Relaxed structures: P63/mmc BN(0001) on P-3m1 Ge2Sb2Te5(0001)

3 cells of BN(0001) on 1 of Ge2Sb2Te5(0001), with [01-10] along [11-20]; the film is strained by −2.1% and −2.1% in the plane and −1.3% along its normal. The learned potential PET-MAD placed the film on the substrate, for up to three pairs of terminations. DFT then relaxed up to 6 Å on each side of the interface, with the rest of the substrate held and the rest of the film rigid, and the same atoms of each slab alone.

The strained slab of P63/mmc BN(0001) alone (18 B and 18 N atoms), relaxed in r2SCAN+rVV10:
36
Lattice="4.2433 0 0 -2.1216 3.6748 0 0 0 30.24" pbc="T T F"
N 1.804 0.062 6.944
B 3.218 0.062 6.947
N -0.318 1.287 6.944
B 1.096 1.286 6.947
B -1.025 2.511 6.947
N 1.804 2.512 6.944
B 1.793 0.069 10.24
N 3.208 0.069 10.24
B -0.328 1.294 10.241
N 1.086 1.293 10.24
N -1.036 2.518 10.24
B 1.793 2.518 10.241
N 1.791 0.074 13.527
B 3.206 0.074 13.527
N -0.33 1.299 13.527
B 1.084 1.299 13.527
B -1.038 2.524 13.527
N 1.791 2.524 13.527
B 1.791 0.074 16.72
N 3.206 0.074 16.72
B -0.33 1.299 16.72
N 1.084 1.299 16.72
N -1.038 2.524 16.72
B 1.791 2.524 16.72
N 1.79 0.055 20.018
B 3.205 0.055 20.019
N -0.331 1.28 20.018
B 1.083 1.28 20.019
B -1.038 2.505 20.019
N 1.79 2.505 20.018
B 1.797 0.071 23.297
N 3.211 0.072 23.294
B -0.325 1.296 23.297
N 1.089 1.296 23.294
N -1.032 2.521 23.294
B 1.797 2.521 23.297
